Relaxed crystal structures

Ni2PtB3 (Cmcm), relaxed in r2SCAN:
{"group": "Cmcm", "cell": {"a": 3.083, "b": 22.984, "c": 3.024}, "sites": [["Ni", "4c", 0, 0.045, 0.25], ["Ni", "4c", 0, 0.3915, 0.25], ["Pt", "4c", 0, 0.7094, 0.25], ["B", "4c", 0, 0.4798, 0.25], ["B", "4c", 0, 0.134, 0.25], ["B", "4c", 0, 0.8231, 0.25]]}

Ni21Sn2B20 (I4/mmm), relaxed in r2SCAN:
{"group": "I4/mmm", "cell": {"a": 7.217, "c": 14.281}, "sites": [["Ni", "8i", 0.2582, 0, 0], ["Ni", "4e", 0, 0, 0.1365], ["Ni", "16n", 0, 0.3063, 0.4012], ["Ni", "8f", 0.25, 0.25, 0.25], ["Ni", "4d", 0, 0.5, 0.25], ["Ni", "2b", 0, 0, 0.5], ["Sn", "4e", 0, 0, 0.3119], ["B", "8h", 0.2962, 0.2962, 0], ["B", "16n", 0, 0.3015, 0.1526], ["B", "16m", 0.2048, 0.2048, 0.1047]]}

Ni5AuB4 (C2/m), relaxed in PBEsol:
{"group": "C2/m", "cell": {"a": 9.59, "b": 2.884, "c": 14.124, "beta": 112.58}, "sites": [["Ni", "4i", 0.3568, 0, 0.9919], ["Ni", "4i", 0.5407, 0, 0.1789], ["Ni", "4i", 0.2579, 0, 0.1699], ["Ni", "4i", 0.4461, 0, 0.3522], ["Ni", "4i", 0.1625, 0, 0.3302], ["Au", "4i", 0.8557, 0, 0.4816], ["B", "4i", 0.0288, 0, 0.0677], ["B", "4i", 0.8702, 0, 0.1082], ["B", "4i", 0.9346, 0, 0.2461], ["B", "4i", 0.7765, 0, 0.29]]}

Ni7Pt2B8 (C2/m), relaxed in r2SCAN:
{"group": "C2/m", "cell": {"a": 9.683, "b": 2.951, "c": 20.852, "beta": 87.94}, "sites": [["Ni", "4i", 0.6392, 0, 0.9957], ["Ni", "4i", 0.5517, 0, 0.1129], ["Ni", "4i", 0.8297, 0, 0.104], ["Ni", "4i", 0.7427, 0, 0.2215], ["Ni", "4i", 0.0219, 0, 0.2125], ["Ni", "4i", 0.9294, 0, 0.3252], ["Ni", "4i", 0.2059, 0, 0.3223], ["Pt", "4i", 0.1282, 0, 0.4558], ["Pt", "4i", 0.3984, 0, 0.429], ["B", "4i", 0.0065, 0, 0.0422], ["B", "4i", 0.1842, 0, 0.0663], ["B", "4i", 0.1975, 0, 0.1507], ["B", "4i", 0.3751, 0, 0.1746], ["B", "4i", 0.388, 0, 0.2585], ["B", "4i", 0.566, 0, 0.2851], ["B", "4i", 0.5815, 0, 0.3715], ["B", "4i", 0.758, 0, 0.3977]]}

Ni11Pt2B12 (C2/m), relaxed in r2SCAN:
{"group": "C2/m", "cell": {"a": 9.561, "b": 2.934, "c": 30.246, "beta": 92.71}, "sites": [["Ni", "4i", 0.638, 0, 0.9968], ["Ni", "4i", 0.572, 0, 0.0785], ["Ni", "4i", 0.8481, 0, 0.0723], ["Ni", "4i", 0.7819, 0, 0.1539], ["Ni", "4i", 0.0579, 0, 0.1477], ["Ni", "4i", 0.9922, 0, 0.2294], ["Ni", "4i", 0.2679, 0, 0.2231], ["Ni", "4i", 0.2022, 0, 0.3049], ["Ni", "4i", 0.4787, 0, 0.2984], ["Ni", "4i", 0.4086, 0, 0.3773], ["Ni", "4i", 0.6824, 0, 0.3747], ["Pt", "4i", 0.6285, 0, 0.4717], ["Pt", "4i", 0.8937, 0, 0.4488], ["B", "4i", 0.0136, 0, 0.0292], ["B", "4i", 0.1964, 0, 0.0462], ["B", "4i", 0.2235, 0, 0.1046], ["B", "4i", 0.4064, 0, 0.1216], ["B", "4i", 0.4335, 0, 0.1801], ["B", "4i", 0.6164, 0, 0.197], ["B", "4i", 0.6437, 0, 0.2555], ["B", "4i", 0.8266, 0, 0.2724], ["B", "4i", 0.8531, 0, 0.3306], ["B", "4i", 0.037, 0, 0.349], ["B", "4i", 0.0662, 0, 0.4089], ["B", "4i", 0.2444, 0, 0.4283]]}

Ni11Ir2B12 (C2/m), relaxed in r2SCAN:
{"group": "C2/m", "cell": {"a": 9.628, "b": 2.89, "c": 30.152, "beta": 90.87}, "sites": [["Ni", "4i", 0.6385, 0, 0.9968], ["Ni", "4i", 0.5645, 0, 0.079], ["Ni", "4i", 0.8414, 0, 0.0729], ["Ni", "4i", 0.7675, 0, 0.1548], ["Ni", "4i", 0.0443, 0, 0.1487], ["Ni", "4i", 0.9704, 0, 0.2308], ["Ni", "4i", 0.247, 0, 0.2244], ["Ni", "4i", 0.1727, 0, 0.3072], ["Ni", "4i", 0.4508, 0, 0.3004], ["Ni", "4i", 0.3712, 0, 0.3798], ["Ni", "4i", 0.6489, 0, 0.3776], ["Ir", "4i", 0.5941, 0, 0.4675], ["Ir", "4i", 0.8608, 0, 0.4548], ["B", "4i", 0.011, 0, 0.0293], ["B", "4i", 0.192, 0, 0.0465], ["B", "4i", 0.2138, 0, 0.1052], ["B", "4i", 0.395, 0, 0.1224], ["B", "4i", 0.4168, 0, 0.1812], ["B", "4i", 0.5979, 0, 0.1984], ["B", "4i", 0.6198, 0, 0.2572], ["B", "4i", 0.8005, 0, 0.2742], ["B", "4i", 0.8216, 0, 0.3326], ["B", "4i", 0.0036, 0, 0.3508], ["B", "4i", 0.0268, 0, 0.4105], ["B", "4i", 0.2151, 0, 0.4288]]}

Ni7Pt2B8 (C2/m), relaxed in r2SCAN:
{"group": "C2/m", "cell": {"a": 9.433, "b": 2.919, "c": 22.023, "beta": 81.49}, "sites": [["Ni", "4i", 0.0696, 0, 0.1806], ["Ni", "4i", 0.3362, 0, 0.1888], ["Ni", "4i", 0.8332, 0, 0.2846], ["Ni", "4i", 0.1062, 0, 0.2937], ["Ni", "4i", 0.5984, 0, 0.39], ["Ni", "4i", 0.8715, 0, 0.3989], ["Ni", "4i", 0.3635, 0, 0.4953], ["Pt", "4i", 0.8501, 0, 0.0294], ["Pt", "4i", 0.5663, 0, 0.0815], ["B", "4i", 0.9133, 0, 0.1171], ["B", "4i", 0.7297, 0, 0.1377], ["B", "4i", 0.6829, 0, 0.2229], ["B", "4i", 0.4922, 0, 0.2481], ["B", "4i", 0.4474, 0, 0.3296], ["B", "4i", 0.2578, 0, 0.3538], ["B", "4i", 0.2121, 0, 0.4353], ["B", "4i", 0.0228, 0, 0.4592]]}

Ni7Pd2B8 (C2/m), relaxed in r2SCAN:
{"group": "C2/m", "cell": {"a": 9.613, "b": 2.941, "c": 20.72, "beta": 90.08}, "sites": [["Ni", "4i", 0.6386, 0, 0.9955], ["Ni", "4i", 0.5606, 0, 0.1141], ["Ni", "4i", 0.8377, 0, 0.105], ["Ni", "4i", 0.7602, 0, 0.2239], ["Ni", "4i", 0.038, 0, 0.2145], ["Ni", "4i", 0.9571, 0, 0.3297], ["Ni", "4i", 0.2341, 0, 0.3257], ["Pd", "4i", 0.1598, 0, 0.4568], ["Pd", "4i", 0.4287, 0, 0.4339], ["B", "4i", 0.0095, 0, 0.0426], ["B", "4i", 0.1897, 0, 0.0671], ["B", "4i", 0.209, 0, 0.1522], ["B", "4i", 0.389, 0, 0.1765], ["B", "4i", 0.4082, 0, 0.2613], ["B", "4i", 0.5886, 0, 0.2876], ["B", "4i", 0.6085, 0, 0.3735], ["B", "4i", 0.7867, 0, 0.3995]]}

Ni7Pd2B8 (C2/m), relaxed in r2SCAN:
{"group": "C2/m", "cell": {"a": 9.402, "b": 2.922, "c": 21.923, "beta": 81.45}, "sites": [["Ni", "4i", 0.0705, 0, 0.1779], ["Ni", "4i", 0.3391, 0, 0.1874], ["Ni", "4i", 0.8335, 0, 0.2837], ["Ni", "4i", 0.1068, 0, 0.2923], ["Ni", "4i", 0.5986, 0, 0.3893], ["Ni", "4i", 0.8717, 0, 0.3983], ["Ni", "4i", 0.3636, 0, 0.4952], ["Pd", "4i", 0.8492, 0, 0.0299], ["Pd", "4i", 0.5644, 0, 0.0787], ["B", "4i", 0.9131, 0, 0.1169], ["B", "4i", 0.7299, 0, 0.1367], ["B", "4i", 0.6835, 0, 0.2211], ["B", "4i", 0.4931, 0, 0.2467], ["B", "4i", 0.4478, 0, 0.3286], ["B", "4i", 0.258, 0, 0.353], ["B", "4i", 0.2123, 0, 0.435], ["B", "4i", 0.0227, 0, 0.459]]}

Ni9Pd2B10 (C2/m), relaxed in PBEsol:
{"group": "C2/m", "cell": {"a": 9.584, "b": 2.911, "c": 25.569, "beta": 81.38}, "sites": [["Ni", "4i", 0.6399, 0, 0.9964], ["Ni", "4i", 0.5234, 0, 0.0937], ["Ni", "4i", 0.8034, 0, 0.0862], ["Ni", "4i", 0.6868, 0, 0.1839], ["Ni", "4i", 0.9667, 0, 0.1762], ["Ni", "4i", 0.8503, 0, 0.2741], ["Ni", "4i", 0.1309, 0, 0.2664], ["Ni", "4i", 0.013, 0, 0.3611], ["Ni", "4i", 0.2912, 0, 0.3576], ["Pd", "4i", 0.1746, 0, 0.4648], ["Pd", "4i", 0.4508, 0, 0.4466], ["B", "4i", 0.9954, 0, 0.0349], ["B", "4i", 0.168, 0, 0.0552], ["B", "4i", 0.1588, 0, 0.1251], ["B", "4i", 0.3314, 0, 0.1452], ["B", "4i", 0.3223, 0, 0.2151], ["B", "4i", 0.4949, 0, 0.2351], ["B", "4i", 0.4857, 0, 0.3048], ["B", "4i", 0.6582, 0, 0.3264], ["B", "4i", 0.6493, 0, 0.3971], ["B", "4i", 0.8199, 0, 0.4184]]}

Ni9Pd2B10 (C2/m), relaxed in r2SCAN:
{"group": "C2/m", "cell": {"a": 9.574, "b": 2.937, "c": 25.611, "beta": 81.5}, "sites": [["Ni", "4i", 0.6399, 0, 0.9964], ["Ni", "4i", 0.5234, 0, 0.0935], ["Ni", "4i", 0.8033, 0, 0.0861], ["Ni", "4i", 0.6867, 0, 0.1835], ["Ni", "4i", 0.9665, 0, 0.1759], ["Ni", "4i", 0.8502, 0, 0.2735], ["Ni", "4i", 0.1307, 0, 0.2658], ["Ni", "4i", 0.0124, 0, 0.3602], ["Ni", "4i", 0.2904, 0, 0.3569], ["Pd", "4i", 0.1729, 0, 0.4649], ["Pd", "4i", 0.4497, 0, 0.4455], ["B", "4i", 0.9955, 0, 0.0348], ["B", "4i", 0.1678, 0, 0.0551], ["B", "4i", 0.1588, 0, 0.1248], ["B", "4i", 0.3311, 0, 0.1449], ["B", "4i", 0.3223, 0, 0.2146], ["B", "4i", 0.4946, 0, 0.2346], ["B", "4i", 0.4856, 0, 0.3041], ["B", "4i", 0.6577, 0, 0.3257], ["B", "4i", 0.6491, 0, 0.3961], ["B", "4i", 0.8185, 0, 0.4176]]}

Ni9Pd2B10 (C2/m), relaxed in r2SCAN:
{"group": "C2/m", "cell": {"a": 9.407, "b": 2.922, "c": 26.27, "beta": 91.04}, "sites": [["Ni", "4i", 0.1396, 0, 0.1467], ["Ni", "4i", 0.4117, 0, 0.1545], ["Ni", "4i", 0.9435, 0, 0.234], ["Ni", "4i", 0.2202, 0, 0.2411], ["Ni", "4i", 0.7496, 0, 0.3212], ["Ni", "4i", 0.0262, 0, 0.3287], ["Ni", "4i", 0.5555, 0, 0.4087], ["Ni", "4i", 0.8322, 0, 0.4164], ["Ni", "4i", 0.3617, 0, 0.4962], ["Pd", "4i", 0.8606, 0, 0.0247], ["Pd", "4i", 0.5949, 0, 0.0649], ["B", "4i", 0.9586, 0, 0.0964], ["B", "4i", 0.7829, 0, 0.1128], ["B", "4i", 0.7692, 0, 0.1824], ["B", "4i", 0.5888, 0, 0.2036], ["B", "4i", 0.5752, 0, 0.2711], ["B", "4i", 0.3949, 0, 0.2912], ["B", "4i", 0.3809, 0, 0.3588], ["B", "4i", 0.2007, 0, 0.3787], ["B", "4i", 0.187, 0, 0.4463], ["B", "4i", 0.0068, 0, 0.4662]]}

Ni9Pd2B10 (Pm-3m), relaxed in r2SCAN:
{"group": "Pm-3m", "cell": {"a": 7.248}, "sites": [["Ni", "6e", 0.2547, 0, 0], ["Ni", "12j", 0.5, 0.1908, 0.1908], ["Pd", "3c", 0, 0.5, 0.5], ["Pd", "1b", 0.5, 0.5, 0.5], ["B", "12i", 0, 0.2928, 0.2928], ["B", "8g", 0.2122, 0.2122, 0.2122]]}
